Relaxed surfaces of Cs2O4SrBa2 (R3m)

Miller indices refer to the conventional cell with roughly a = 3.9 Å, c = 48.5 Å. A slab's termination, or an adsorbate's site, needn't be the most stable one. Unless it was free, the lattice is the bulk crystal's, which may come from another functional.

A (0001) slab (2 Ba, 2 Cs, 4 O and 1 Sr atoms), relaxed in r2SCAN+rVV10 with the first 3 atoms held:
9
Lattice="3.86 0 0 -1.93 3.3429 0 0 0 28.895" pbc="T T F"
O 0 0 12.654
Ba 0 2.229 14.257
O 1.93 1.114 15.867
Cs 0 0 8.185
O 0 2.229 9.83
Sr 1.93 1.114 11.232
Ba 0 0 17.479
O 0 2.229 19.066
Cs 1.93 1.114 20.714

A (0001) slab (4 Ba, 4 Cs, 8 O and 2 Sr atoms), relaxed in r2SCAN+rVV10 with the first 10 atoms held:
18
Lattice="3.86 0 0 -1.93 3.3429 0 0 0 45.0552" pbc="T T F"
Ba 0 2.229 14.257
O 1.93 1.114 15.867
Ba 0 0 17.475
O 0 2.229 19.062
Cs 1.93 1.114 20.705
Cs 0 2.229 24.35
O 1.93 1.114 25.992
Sr 0 0 27.39
O 0 2.229 28.814
Ba 1.93 1.114 30.417
Cs 0 0 8.185
O 0 2.229 9.83
Sr 1.93 1.114 11.232
O 0 0 12.654
O 0 0 32.027
Ba 0 2.229 33.639
O 1.93 1.114 35.226
Cs 0 0 36.874
